Crystal record: Ca7In3O2 (Cmmm)

The starting structure is a guess, made by putting other elements into another crystal's structure, and relaxing or resizing it with learned potentials.

The geometry is from r2SCAN (VASP, 520 eV cutoff) under symmetry constraints. Single-point runs followed with N12 (VASP). Values from PBEsol (VASP) and the machine-learned potential MACE-MPA-0 follow a separate relaxation.

Computing times, on virtual CPUs of a shared Intel Xeon server
Method | k-points | One run
r2SCAN (VASP) | 7×7×7 | not given
r2SCAN (GPAW) | 7×7×7 | 60 min on 8 CPUs
PBEsol (VASP) | 7×7×7 | not given
N12 (VASP) | 7×7×7 | not given
MACE-MPA-0 | n/a | under 1 s on 1 CPU
One run is the wall time to compute the 12-atom cell from scratch, at fixed geometry with those k-points, plus any analysis of its bands, orbitals and charges, which differs between methods.

N12 is a nonseparable gradient functional of the Minnesota family, fitted to molecules and solids. The density of states is a broadened average over interpolated bands, and can be 20% or more from the value at the Fermi level itself.

The crystal is orthorhombic (Cmmm). Its primitive cell in extended XYZ format, in Å:
12
Lattice="4.8138 0 0 0 0 4.9381 2.4069 -11.9655 0" pbc="T T T"
O 2.407 -9.508 0
O 4.814 -2.457 0
Ca 0 0 0
Ca 2.407 -7.168 0
Ca 4.814 -4.798 0
Ca 2.407 -2.394 0
Ca 4.814 -9.571 0
Ca 2.407 -9.572 2.469
Ca 4.814 -2.394 2.469
In 2.407 0 2.469
In 2.407 -4.948 2.469
In 4.814 -7.018 2.469

At 0 K, MACE-MPA-0 finds no imaginary vibration in a supercell of 48 atoms.

Property | Method and value
Formation energy (eV/atom) | r2SCAN gives −1.422, PBEsol gives −1.320, MACE-MPA-0 gives −1.298
Volume per atom (Å³) | r2SCAN gives 23.70, PBEsol gives 23.01, MACE-MPA-0 gives 24.32
Bulk modulus (GPa) | MACE-MPA-0 gives 47
Density of states within 0.4 eV of E_F (states/eV per atom) | r2SCAN gives 0.30, PBEsol gives 0.35, N12 gives 0.35

It has no band gap in r2SCAN, and the states at the Fermi level are mainly Ca d and In p.